Relaxed surfaces of Ag2NiO3 (Cm)

Miller indices refer to the conventional cell with roughly a = 5.2 Å, b = 8.9 Å, c = 6.4 Å, beta = 107.0°. A slab's termination, or an adsorbate's site, needn't be the most stable one. Unless it was free, the lattice is the bulk crystal's, which may come from another functional.

A (100) slab (20 Ag, 10 Ni and 30 O atoms), relaxed in r2SCAN with the first 18 atoms held:
60
Lattice="6.3683 0 0 0 8.993 0 0 0 25.797" pbc="T T F"
O 1.35 4.497 10.916
O 1.297 1.604 11.095
O 1.297 7.389 11.095
O 3.068 2.635 12.201
O 3.068 6.358 12.201
O 2.905 0 12.825
Ag 5.024 2.906 12.941
Ag 5.024 6.087 12.941
Ni 1.763 1.498 12.958
Ni 1.763 7.495 12.958
Ag 5.003 0 13.051
Ag 2.604 4.497 13.199
O 0.654 0 13.416
O 0.601 2.893 13.596
O 0.601 6.1 13.596
O 2.372 1.862 14.702
O 2.372 7.131 14.702
O 2.209 4.497 15.326
O 4.332 2.51 7.332
O 4.332 6.483 7.332
Ag 3.965 4.497 7.659
O 4.22 0 7.779
Ag 6.311 2.823 8.006
Ag 6.311 6.17 8.006
Ag 6.247 0 8.079
Ni 3.131 1.439 8.133
Ni 3.131 7.554 8.133
O 1.92 0 8.165
O 1.936 2.859 8.593
O 1.936 6.134 8.593
O 3.747 1.885 9.785
O 3.747 7.109 9.785
O 3.57 4.497 10.098
Ni 2.44 3.034 10.433
Ni 2.44 5.959 10.433
Ag 5.713 1.565 10.486
Ag 5.66 4.497 10.472
Ag 5.713 7.428 10.486
Ag 3.212 0 10.695
Ag 4.326 1.589 15.39
Ni 1.062 3.029 15.438
Ni 1.062 5.964 15.438
Ag 4.326 7.404 15.39
Ag 4.269 4.497 15.514
Ag 1.884 0 15.732
O 6.28 4.497 15.747
O 6.303 1.628 15.952
O 6.303 7.365 15.952
O 1.485 2.846 17.365
O 1.485 6.147 17.365
Ni 0.231 1.427 17.82
Ni 0.231 7.566 17.82
Ag 3.512 2.862 17.87
Ag 3.512 6.131 17.87
O 1.429 0 17.954
Ag 3.509 0 17.993
Ag 0.285 4.497 18.133
O 5.523 0 18.273
O 5.482 2.738 18.437
O 5.482 6.255 18.437

A (010) slab (12 Ag, 6 Ni and 18 O atoms), relaxed in r2SCAN:
36
Lattice="5.1912 0 0 -1.7077 6.135 0 0 0 27.1164" pbc="T T F"
O 2.718 4.086 7.241
O 0.505 1.731 7.261
Ag 3.319 5.989 7.559
Ni 1.597 2.934 7.882
Ag 4.156 2.878 8.615
Ag 0.67 6.055 9.132
O 0.912 4.026 9.162
O 2.157 1.951 9.332
Ag 4.952 0.038 10.638
Ni 1.52 3.1 10.669
O 3.138 4.086 10.697
O -0.128 2.122 10.781
O 0.454 4.233 11.7
Ag 2.367 0.19 12.015
Ni 4.121 3.19 12.049
O 2.464 2.255 12.06
Ag 5.058 0.255 13.558
O -0.342 2.296 13.558
Ag 1.568 4.094 13.558
O 3.713 4.321 13.558
Ag 2.367 0.19 15.101
O 2.464 2.255 15.057
Ni 4.121 3.19 15.067
O 0.454 4.233 15.417
O -0.128 2.122 16.335
Ni 1.52 3.1 16.448
O 3.138 4.086 16.42
Ag 4.952 0.038 16.478
O 2.157 1.951 17.785
O 0.912 4.026 17.955
Ag 0.67 6.055 17.985
Ag 4.156 2.878 18.502
Ni 1.597 2.934 19.234
Ag 3.319 5.989 19.557
O 0.505 1.731 19.856
O 2.718 4.086 19.875

A (13-1) slab (20 Ag, 10 Ni and 30 O atoms), relaxed in r2SCAN with the first 18 atoms held:
60
Lattice="7.055 0 0 3.2102 8.1284 0 0 0 25.7732" pbc="T T F"
O 3.742 0.292 10.472
O 2.788 2.739 11.082
O 8.234 6.112 11.076
O 1.619 1.063 12.194
O 6.201 6.287 12.198
O 7.482 3.693 12.373
Ag 4.122 0.461 12.594
Ag 4.364 5.53 12.716
Ag 6.991 0.084 12.844
Ni 2.076 2.816 12.829
Ni 7.85 5.526 12.83
Ag 5.646 2.922 12.869
O 2.46 4.66 12.969
O 3.742 2.352 13.573
O 8.561 7.107 13.579
O 1.709 2.526 14.696
O 7.393 5.431 14.692
O 6.201 8.061 14.87
O 4.962 5.521 7.301
O 7.24 0.558 7.368
O 6.083 3.037 7.58
Ag 5.229 7.598 7.648
O 8.185 4.018 7.842
Ag 3.07 4.861 7.751
Ag 8.794 7.617 7.937
Ag 4.242 2.233 7.993
Ni 7.687 2.216 7.991
Ni 6.493 4.8 7.974
O 2.366 1.464 8.428
O 7.03 6.611 8.426
O 6.126 4.861 9.832
O 7.524 1.916 9.862
Ag 8.612 4.222 10.042
O 4.883 7.43 10.026
Ag 5.658 1.177 10.322
Ni 6.552 6.603 10.349
Ni 2.084 1.125 10.357
Ag 4.426 3.849 10.396
Ag 3.047 6.668 10.408
Ag 2.773 4.777 15.097
Ni 3.351 1.726 15.347
Ag 6.898 1.751 15.277
Ag 5.712 4.441 15.31
Ni 7.82 7.206 15.346
Ag 4.357 7.265 15.291
O 4.999 0.886 15.685
O 4.072 3.307 16.008
O 9.49 6.722 15.982
O 2.788 1.678 17.175
O 7.442 6.839 17.185
Ni 3.269 3.466 17.641
O 8.621 4.249 17.642
Ag 5.555 6.09 17.636
Ni 9.134 6.062 17.646
Ag 1.095 0.627 17.749
Ag 6.715 3.495 17.885
O 3.688 5.236 17.981
Ag 5.289 1.013 18.133
O 9.77 7.549 18.427
O 4.768 2.972 18.482

A (110) slab (12 Ag, 6 Ni and 18 O atoms), relaxed in r2SCAN with the first 14 atoms held:
36
Lattice="5.1919 0 0 -0.8538 6.3108 0 0 0 27.0792" pbc="T T F"
O 2.625 1.664 11.138
Ag 0.777 3.435 11.571
O 3.814 3.612 11.603
Ag 4.142 5.63 12.117
O -0.152 1.288 12.697
Ni 3.369 2.235 12.817
O 1.854 3.182 13.429
Ag 1.682 5.276 13.626
O 2.44 0.99 13.945
O 4.442 2.994 14.164
Ni 0.773 1.884 14.273
Ag 4.3 4.949 14.942
O 0.029 0.61 15.509
Ag 3.372 2.382 15.941
Ag 3.275 4.392 7.039
O 1.123 4.508 7.268
Ag 2.261 0.218 7.835
O 2.386 2.246 8.336
Ni 0.781 3.268 8.586
O 4.391 4.158 8.939
Ag 4.208 6.233 9.26
O -0.216 1.959 9.513
O 1.906 4.054 9.819
Ni 3.369 2.889 9.893
Ag 1.672 5.995 10.638
O 1.208 2.539 15.994
Ag 1.534 4.551 16.407
O 2.377 0.246 16.881
Ni 0.737 1.121 17.217
O 4.435 2.028 17.877
Ag 4.365 4.107 18.009
O 4.123 6.115 18.13
Ni 3.318 0.594 18.401
O 1.765 1.632 18.701
Ag 1.842 3.639 19.046
O 1.885 5.597 19.407

A (010) slab (48 Ag, 24 Ni and 72 O atoms), relaxed in r2SCAN:
144
Lattice="10.3825 0 0 -3.4155 12.2701 0 0 0 27.1164" pbc="T T F"
O 0.513 2.665 7.249
O 5.704 2.665 7.249
O 2.727 5.02 7.245
O 7.919 5.02 7.245
O -1.195 8.8 7.249
O 3.997 8.8 7.249
O 1.02 11.155 7.245
O 6.211 11.155 7.245
Ag -0.156 0.788 7.557
Ag 5.035 0.788 7.557
Ag -1.864 6.923 7.557
Ag 3.327 6.923 7.557
Ni 1.602 3.868 7.878
Ni 6.793 3.868 7.878
Ni -0.106 10.003 7.878
Ni 5.086 10.003 7.878
Ag -1.031 3.78 8.609
Ag 4.16 3.78 8.609
Ag -2.739 9.915 8.609
Ag 2.452 9.915 8.609
Ag 2.38 0.848 9.129
Ag 7.571 0.848 9.129
Ag 0.672 6.983 9.129
Ag 5.864 6.983 9.129
O 0.908 4.953 9.156
O 6.099 4.953 9.156
O -0.8 11.088 9.156
O 4.392 11.088 9.156
O 2.153 2.879 9.328
O 7.344 2.879 9.328
O 0.445 9.014 9.328
O 5.637 9.014 9.328
Ag -0.24 0.965 10.635
Ag 4.951 0.965 10.635
Ag -1.948 7.1 10.635
Ag 3.243 7.1 10.635
Ni 1.518 4.029 10.664
Ni 6.709 4.029 10.664
O 3.136 5.014 10.691
O 8.327 5.014 10.691
Ni -0.189 10.164 10.664
Ni 5.002 10.164 10.664
O 1.428 11.149 10.691
O 6.62 11.149 10.691
O -0.129 3.05 10.779
O 5.062 3.05 10.779
O -1.837 9.185 10.779
O 3.355 9.185 10.779
O 0.453 5.162 11.695
O 5.644 5.162 11.695
O -1.255 11.297 11.695
O 3.936 11.297 11.695
Ag 2.365 1.118 12.012
Ag 7.556 1.118 12.012
Ni -1.072 4.119 12.044
Ni 4.119 4.119 12.044
Ag 0.657 7.254 12.012
Ag 5.849 7.254 12.012
Ni -2.78 10.254 12.044
Ni 2.411 10.254 12.044
O 2.462 3.184 12.055
O 7.653 3.184 12.055
O 0.754 9.319 12.055
O 5.946 9.319 12.055
Ag -0.136 1.185 13.554
Ag 5.055 1.185 13.554
O -0.344 3.226 13.554
O 4.847 3.226 13.554
Ag 1.566 5.02 13.554
Ag 6.757 5.02 13.554
O 3.711 5.251 13.554
O 8.902 5.251 13.554
Ag -1.844 7.32 13.554
Ag 3.348 7.32 13.554
O -2.052 9.361 13.554
O 3.139 9.361 13.554
Ag -0.142 11.155 13.554
Ag 5.049 11.155 13.554
O 2.003 11.386 13.554
O 7.194 11.386 13.554
Ag 2.365 1.118 15.095
Ag 7.556 1.118 15.095
O 2.462 3.184 15.052
O 7.653 3.184 15.052
Ni -1.072 4.119 15.063
Ni 4.119 4.119 15.063
Ag 0.657 7.254 15.095
Ag 5.849 7.254 15.095
O 0.754 9.319 15.052
O 5.946 9.319 15.052
Ni -2.78 10.254 15.063
Ni 2.411 10.254 15.063
O 0.453 5.162 15.413
O 5.644 5.162 15.413
O -1.255 11.297 15.413
O 3.936 11.297 15.413
O -0.129 3.05 16.328
O 5.062 3.05 16.328
O -1.837 9.185 16.328
O 3.355 9.185 16.328
Ni 1.518 4.029 16.443
Ni 6.709 4.029 16.443
O 3.136 5.014 16.417
O 8.327 5.014 16.417
Ni -0.189 10.164 16.443
Ni 5.002 10.164 16.443
O 1.428 11.149 16.417
O 6.62 11.149 16.417
Ag -0.24 0.965 16.472
Ag 4.951 0.965 16.472
Ag -1.948 7.1 16.472
Ag 3.243 7.1 16.472
O 2.153 2.879 17.779
O 7.344 2.879 17.779
O 0.445 9.014 17.779
O 5.637 9.014 17.779
Ag 2.38 0.848 17.978
Ag 7.571 0.848 17.978
O 0.908 4.953 17.951
O 6.099 4.953 17.951
Ag 0.672 6.983 17.978
Ag 5.864 6.983 17.978
O -0.8 11.088 17.951
O 4.392 11.088 17.951
Ag -1.031 3.78 18.498
Ag 4.16 3.78 18.498
Ag -2.739 9.915 18.498
Ag 2.452 9.915 18.498
Ni 1.602 3.868 19.229
Ni 6.793 3.868 19.229
Ni -0.106 10.003 19.229
Ni 5.086 10.003 19.229
Ag -0.156 0.788 19.55
Ag 5.035 0.788 19.55
Ag -1.864 6.923 19.55
Ag 3.327 6.923 19.55
O 0.513 2.665 19.858
O 5.704 2.665 19.858
O 2.727 5.02 19.862
O 7.919 5.02 19.862
O -1.195 8.8 19.858
O 3.997 8.8 19.858
O 1.02 11.155 19.862
O 6.211 11.155 19.862
